Relaxed structures: Fm-3m NaBr(110) on Cmcm TlI(010)

4 cells of NaBr(110) on 4 of TlI(010), with [1-1-2] along [10-1]; the film is strained by +2.1% and −4.4% in the plane and +1.3% along its normal. The learned potential PET-MAD placed the film on the substrate, for up to three pairs of terminations. DFT then relaxed up to 6 Å on each side of the interface, with the rest of the substrate held and the rest of the film rigid, and the same atoms of each slab alone.

The interface (36 Br, 24 I, 36 Na and 24 Tl atoms), relaxed in r2SCAN+rVV10:
120
Lattice="4.5926 5.2152 0 -9.1852 10.4305 0 0 0 50.4" pbc="T T F"
Tl -2.298 3.899 6.996
Tl 2.294 3.899 6.996
Tl -6.891 9.114 6.996
Tl -2.298 9.114 6.996
I -0.006 1.3 7.354
I -4.598 6.515 7.354
I -0.006 6.515 7.354
I -4.598 11.73 7.354
I -2.289 3.916 10.306
I 2.303 3.916 10.306
I -6.882 9.131 10.306
I -2.289 9.131 10.306
Tl 0.001 1.306 10.669
Tl -4.592 6.521 10.669
Tl 0.001 6.521 10.669
Tl -4.592 11.737 10.669
Tl 0 3.911 13.407
Tl -4.593 9.127 13.407
Tl 0 9.127 13.407
Tl -4.593 14.342 13.407
I -2.296 6.519 13.806
I 2.296 6.519 13.806
I -6.889 11.734 13.806
I -2.296 11.734 13.806
I 0 3.911 16.729
I -4.593 9.127 16.729
I 0 9.127 16.729
I -4.593 14.342 16.729
Tl -2.296 6.519 17.127
Tl 2.296 6.519 17.127
Tl -6.889 11.734 17.127
Tl -2.296 11.734 17.127
Tl -6.891 9.11 19.809
Tl 2.421 4.075 19.948
Tl -2.406 8.944 19.945
Tl -2.281 3.915 19.959
I 0.142 1.444 20.178
I -4.725 6.362 20.177
I -4.594 11.715 20.164
I 0.017 6.52 20.272
I -6.899 9.102 23.041
Tl -4.615 11.69 23.314
I -2.277 3.912 23.417
I 2.718 4.232 23.357
I -2.719 8.76 23.364
Tl 0.457 1.644 23.523
Tl -5.053 6.142 23.53
Tl 0.022 6.514 23.768
Na 3.403 5.119 26.499
Na -3.349 7.922 26.494
Br -0.479 8.472 26.547
Br -7.418 11.121 26.487
Br -1.706 12.352 26.493
Na -2.268 3.914 26.569
Br 0.533 4.574 26.554
Na -4.563 11.742 26.696
Na -6.859 9.129 28.531
Br -1.689 1.92 28.565
Na 1.157 2.604 28.56
Br -2.849 5.909 28.566
Na 0.026 6.523 28.587
Br -3.987 9.762 28.612
Na -1.1 10.436 28.561
Br -5.141 13.714 28.616
Na -2.267 3.917 30.681
Br 0.598 4.559 30.718
Na 3.469 5.232 30.722
Br -6.291 7.176 30.703
Na -3.413 7.814 30.719
Br -0.541 8.484 30.718
Br -7.429 11.082 30.703
Na -4.564 11.736 30.728
Br -1.693 1.959 32.817
Na 1.177 2.611 32.817
Br -2.842 5.87 32.817
Na 0.029 6.522 32.817
Na -6.86 9.13 32.817
Br -3.99 9.781 32.817
Na -1.119 10.433 32.817
Br -5.138 13.693 32.817
Na -2.268 3.914 34.927
Br 0.603 4.566 34.927
Na 3.473 5.218 34.927
Br -6.286 7.174 34.927
Na -3.416 7.826 34.927
Br -0.545 8.478 34.927
Br -7.434 11.085 34.927
Na -4.564 11.737 34.927
Br -1.693 1.959 37.037
Na 1.177 2.611 37.037
Br -2.842 5.87 37.037
Na 0.029 6.522 37.037
Na -6.86 9.13 37.037
Br -3.99 9.781 37.037
Na -1.119 10.433 37.037
Br -5.138 13.693 37.037
Na -2.269 3.916 39.115
Na 3.472 5.219 39.115
Na -3.417 7.827 39.115
Na -4.565 11.738 39.115
Br 0.604 4.564 39.164
Br -6.285 7.172 39.164
Br -0.544 8.476 39.164
Br -7.433 11.084 39.164
Br -1.691 1.96 41.22
Br -2.84 5.871 41.22
Br -3.988 9.783 41.22
Br -5.136 13.694 41.22
Na 1.183 2.614 41.343
Na 0.035 6.525 41.343
Na -6.854 9.133 41.343
Na -1.113 10.436 41.343
Na -2.263 3.916 43.189
Na 3.478 5.22 43.189
Na -3.411 7.827 43.189
Na -4.559 11.739 43.189
Br 0.608 4.566 43.414
Br -6.281 7.173 43.414
Br -0.54 8.477 43.414
Br -7.429 11.085 43.414

The strained slab of Fm-3m NaBr(110) alone (36 Br and 36 Na atoms), relaxed in r2SCAN+rVV10:
72
Lattice="4.5926 5.2152 0 -9.1852 10.4305 0 0 0 30.24" pbc="T T F"
Br 0.609 4.567 6.638
Br -6.285 7.172 6.632
Br -0.54 8.481 6.64
Br -7.427 11.083 6.634
Na -3.416 7.827 6.849
Na -2.26 3.91 6.856
Na 3.485 5.219 6.85
Na -4.557 11.735 6.854
Na 1.183 2.611 8.702
Na 0.033 6.525 8.699
Na -6.856 9.132 8.699
Na -1.111 10.429 8.691
Br -1.688 1.955 8.828
Br -2.84 5.871 8.822
Br -3.986 9.78 8.826
Br -5.136 13.69 8.827
Na -2.267 3.917 10.934
Br 0.602 4.565 10.891
Na 3.475 5.217 10.936
Br -6.285 7.173 10.886
Na -3.415 7.824 10.935
Br -0.545 8.478 10.89
Br -7.434 11.083 10.889
Na -4.559 11.739 10.934
Br -1.693 1.958 13.011
Na 1.177 2.61 13.011
Br -2.841 5.869 13.011
Na 0.029 6.521 13.011
Na -6.86 9.129 13.011
Br -3.989 9.781 13.011
Na -1.119 10.433 13.011
Br -5.138 13.692 13.011
Na -2.267 3.914 15.121
Br 0.603 4.566 15.121
Na 3.474 5.217 15.121
Br -6.286 7.173 15.121
Na -3.415 7.825 15.121
Br -0.545 8.477 15.121
Br -7.434 11.085 15.121
Na -4.564 11.736 15.121
Br -1.693 1.958 17.231
Na 1.177 2.61 17.231
Br -2.841 5.869 17.231
Na 0.029 6.521 17.231
Na -6.86 9.129 17.231
Br -3.989 9.781 17.231
Na -1.119 10.433 17.231
Br -5.138 13.692 17.231
Na -2.269 3.915 19.309
Na 3.472 5.219 19.309
Na -3.417 7.826 19.309
Na -4.565 11.738 19.309
Br 0.604 4.564 19.358
Br -6.285 7.171 19.358
Br -0.544 8.475 19.358
Br -7.433 11.083 19.358
Br -1.691 1.959 21.414
Br -2.839 5.871 21.414
Br -3.987 9.782 21.414
Br -5.135 13.694 21.414
Na 1.183 2.613 21.537
Na 0.035 6.524 21.537
Na -6.854 9.132 21.537
Na -1.113 10.436 21.537
Na -2.262 3.915 23.383
Na 3.478 5.219 23.383
Na -3.411 7.827 23.383
Na -4.559 11.738 23.383
Br 0.608 4.565 23.608
Br -6.281 7.173 23.608
Br -0.54 8.476 23.608
Br -7.429 11.084 23.608
